Relaxed structures: P42/nmc ZrO2(001) on I4/mmm Rb2HgO2(001)

5 cells of ZrO2(001) on 4 of Rb2HgO2(001), with [2-10] along [010]; the film is strained by +1.7% and +1.7% in the plane and −0.5% along its normal. The learned potential PET-MAD placed the film on the substrate, for up to three pairs of terminations. DFT then relaxed up to 6 Å on each side of the interface, with the rest of the substrate held and the rest of the film rigid, and the same atoms of each slab alone.

The interface (12 Hg, 94 O, 24 Rb and 35 Zr atoms), relaxed in r2SCAN+rVV10:
165
Lattice="8.1744 0 0 0 8.1744 0 0 0 53.76" pbc="T T F"
Rb 2.05 2.052 7.067
Rb 6.137 2.052 7.067
Rb 2.05 6.139 7.067
Rb 6.137 6.139 7.067
O 0.009 0.011 7.568
O 4.096 0.011 7.568
O 0.009 4.098 7.568
O 4.096 4.098 7.568
Hg 0.004 0.006 9.537
Hg 4.091 0.006 9.537
Hg 0.004 4.093 9.537
Hg 4.091 4.093 9.537
O 0 0 11.506
O 4.087 0 11.506
O 0 4.087 11.506
O 4.087 4.087 11.506
Rb 2.044 2.044 11.908
Rb 6.131 2.044 11.908
Rb 2.044 6.131 11.908
Rb 6.131 6.131 11.908
Rb 0 0 14.267
Rb 4.087 0 14.267
Rb 0 4.087 14.267
Rb 4.087 4.087 14.267
O 2.044 2.044 14.669
O 6.131 2.044 14.669
O 2.044 6.131 14.669
O 6.131 6.131 14.669
Hg 2.044 2.044 16.653
Hg 6.131 2.044 16.653
Hg 2.044 6.131 16.653
Hg 6.131 6.131 16.653
O 2.044 2.044 18.637
O 6.131 2.044 18.637
O 2.044 6.131 18.637
O 6.131 6.131 18.637
Rb 0 0 19.04
Rb 4.087 0 19.04
Rb 0 4.087 19.04
Rb 4.087 4.087 19.04
Rb 2.044 2.044 21.398
Rb 6.131 2.044 21.398
Rb 2.044 6.131 21.398
Rb 6.131 6.131 21.398
O 0.003 0.001 21.826
O 4.084 0.001 21.826
O 0.004 4.087 21.816
O 4.085 4.087 21.816
Hg 0.026 0.002 23.795
Hg 4.053 4.074 23.785
Hg 8.168 4.084 23.786
Hg 4.084 8.171 23.795
O 4.038 4.073 25.752
O 8.157 4.086 25.752
O 0.028 8.166 25.763
O 4.082 8.159 25.763
Rb 6.109 2.035 26.114
Rb 2.053 6.124 26.235
Rb 6.136 6.125 26.177
Rb 2.016 2.035 26.28
O 2.704 0.367 29.115
O 6.02 1.99 29.127
O 1.159 3.598 29.133
O 4.397 5.293 29.131
O 7.629 6.862 29.11
Zr 4.305 1.129 30
Zr 7.606 2.784 30.014
Zr 2.72 4.415 30.025
Zr 1.025 7.675 30.001
Zr 5.967 6.052 30.051
O 0.432 1.237 30.888
O 3.732 2.87 30.892
O 6.997 4.511 30.91
O 2.059 6.151 30.878
O 5.337 7.795 30.902
O 3.142 0.553 31.795
O 6.434 2.194 31.805
O 1.534 3.826 31.805
O 4.776 5.454 31.813
O 8.029 7.086 31.793
Zr 7.477 0.671 32.735
Zr 2.578 2.304 32.736
Zr 5.847 3.934 32.742
Zr 0.933 5.575 32.729
Zr 4.204 7.217 32.742
O 0.908 1.491 33.691
O 4.178 3.12 33.698
O 7.447 4.761 33.698
O 2.534 6.396 33.688
O 5.809 8.034 33.696
O 3.375 0.68 34.333
O 6.643 2.323 34.337
O 1.739 3.956 34.337
O 5.006 5.595 34.34
O 0.102 7.229 34.333
Zr 5.016 1.487 35.324
Zr 0.111 3.122 35.324
Zr 3.381 4.757 35.324
Zr 6.651 6.392 35.324
Zr 1.746 8.027 35.324
O 0.932 1.488 36.345
O 4.202 3.123 36.345
O 7.471 4.758 36.345
O 2.567 6.393 36.345
O 5.837 8.028 36.345
O 3.385 0.67 36.892
O 6.655 2.305 36.892
O 1.75 3.94 36.892
O 5.02 5.575 36.892
O 0.115 7.21 36.892
Zr 7.468 0.669 37.913
Zr 2.563 2.304 37.913
Zr 5.833 3.939 37.913
Zr 0.928 5.574 37.913
Zr 4.198 7.209 37.913
O 0.93 1.485 38.935
O 4.2 3.12 38.935
O 7.47 4.755 38.935
O 2.565 6.39 38.935
O 5.835 8.025 38.935
O 3.382 0.668 39.48
O 6.651 2.303 39.48
O 1.747 3.938 39.48
O 5.016 5.573 39.48
O 0.112 7.208 39.48
Zr 5.016 1.487 40.501
Zr 0.111 3.122 40.501
Zr 3.381 4.757 40.501
Zr 6.651 6.392 40.501
Zr 1.746 8.027 40.501
O 0.938 1.492 41.485
O 4.207 3.127 41.485
O 7.477 4.761 41.485
O 2.572 6.396 41.485
O 5.842 8.031 41.485
O 3.382 0.666 42.124
O 6.652 2.301 42.124
O 1.748 3.936 42.124
O 5.017 5.571 42.124
O 0.113 7.206 42.124
Zr 7.448 0.658 43.105
Zr 2.543 2.293 43.105
Zr 5.813 3.928 43.105
Zr 0.908 5.563 43.105
Zr 4.178 7.198 43.105
O 0.916 1.469 44.05
O 4.186 3.104 44.05
O 7.456 4.739 44.05
O 2.551 6.374 44.05
O 5.821 8.008 44.05
O 3.369 0.647 44.821
O 6.639 2.282 44.821
O 1.734 3.917 44.821
O 5.004 5.552 44.821
O 0.099 7.186 44.821
Zr 5.004 1.465 45.725
Zr 0.099 3.1 45.725
Zr 3.369 4.735 45.725
Zr 6.638 6.369 45.725
Zr 1.734 8.004 45.725
O 0.917 1.467 46.647
O 4.186 3.102 46.647
O 7.456 4.737 46.647
O 2.551 6.372 46.647
O 5.821 8.007 46.647

The strained slab of P42/nmc ZrO2(001) alone (70 O and 35 Zr atoms), relaxed in r2SCAN+rVV10:
105
Lattice="8.1744 0 0 0 8.1744 0 0 0 30.72" pbc="T T F"
O 2.635 0.296 6.601
O 5.905 1.931 6.601
O 1 3.565 6.601
O 4.27 5.2 6.601
O 7.54 6.835 6.601
Zr 4.212 1.084 7.486
Zr 7.482 2.719 7.487
Zr 2.577 4.353 7.486
Zr 5.847 5.988 7.486
Zr 0.943 7.623 7.487
O 0.352 1.197 8.357
O 3.622 2.832 8.357
O 6.891 4.467 8.357
O 1.987 6.102 8.357
O 5.257 7.737 8.357
O 3.094 0.524 9.297
O 6.363 2.159 9.297
O 1.459 3.794 9.297
O 4.729 5.429 9.297
O 7.998 7.064 9.297
Zr 7.456 0.66 10.223
Zr 2.552 2.295 10.223
Zr 5.821 3.93 10.223
Zr 0.917 5.565 10.223
Zr 4.186 7.2 10.223
O 0.889 1.475 11.179
O 4.158 3.11 11.179
O 7.428 4.745 11.179
O 2.524 6.379 11.179
O 5.793 8.014 11.179
O 3.363 0.669 11.822
O 6.633 2.304 11.822
O 1.728 3.939 11.822
O 4.998 5.574 11.822
O 0.093 7.209 11.822
Zr 5.004 1.475 12.809
Zr 0.1 3.11 12.809
Zr 3.369 4.745 12.809
Zr 6.639 6.38 12.809
Zr 1.735 8.015 12.809
O 0.92 1.476 13.829
O 4.19 3.111 13.829
O 7.46 4.746 13.829
O 2.555 6.381 13.829
O 5.825 8.016 13.829
O 3.374 0.658 14.376
O 6.643 2.293 14.376
O 1.739 3.928 14.376
O 5.009 5.563 14.376
O 0.104 7.198 14.376
Zr 7.457 0.658 15.397
Zr 2.552 2.293 15.397
Zr 5.822 3.928 15.397
Zr 0.917 5.562 15.397
Zr 4.187 7.197 15.397
O 0.919 1.474 16.419
O 4.189 3.108 16.419
O 7.458 4.743 16.419
O 2.554 6.378 16.419
O 5.823 8.013 16.419
O 3.37 0.657 16.964
O 6.64 2.292 16.964
O 1.735 3.926 16.964
O 5.005 5.561 16.964
O 0.1 7.196 16.964
Zr 5.004 1.475 17.985
Zr 0.1 3.11 17.985
Zr 3.369 4.745 17.985
Zr 6.639 6.38 17.985
Zr 1.735 8.015 17.985
O 0.926 1.48 18.97
O 4.196 3.115 18.97
O 7.466 4.75 18.97
O 2.561 6.385 18.97
O 5.831 8.019 18.97
O 3.371 0.655 19.608
O 6.641 2.289 19.608
O 1.736 3.924 19.608
O 5.006 5.559 19.608
O 0.101 7.194 19.608
Zr 7.436 0.647 20.589
Zr 2.532 2.282 20.589
Zr 5.801 3.916 20.589
Zr 0.897 5.551 20.589
Zr 4.167 7.186 20.589
O 0.905 1.457 21.534
O 4.175 3.092 21.534
O 7.445 4.727 21.534
O 2.54 6.362 21.534
O 5.81 7.997 21.534
O 3.358 0.635 22.305
O 6.628 2.27 22.305
O 1.723 3.905 22.305
O 4.993 5.54 22.305
O 0.088 7.175 22.305
Zr 4.992 1.453 23.209
Zr 0.088 3.088 23.209
Zr 3.357 4.723 23.209
Zr 6.627 6.358 23.209
Zr 1.722 7.993 23.209
O 0.905 1.456 24.131
O 4.175 3.09 24.131
O 7.445 4.725 24.131
O 2.54 6.36 24.131
O 5.81 7.995 24.131
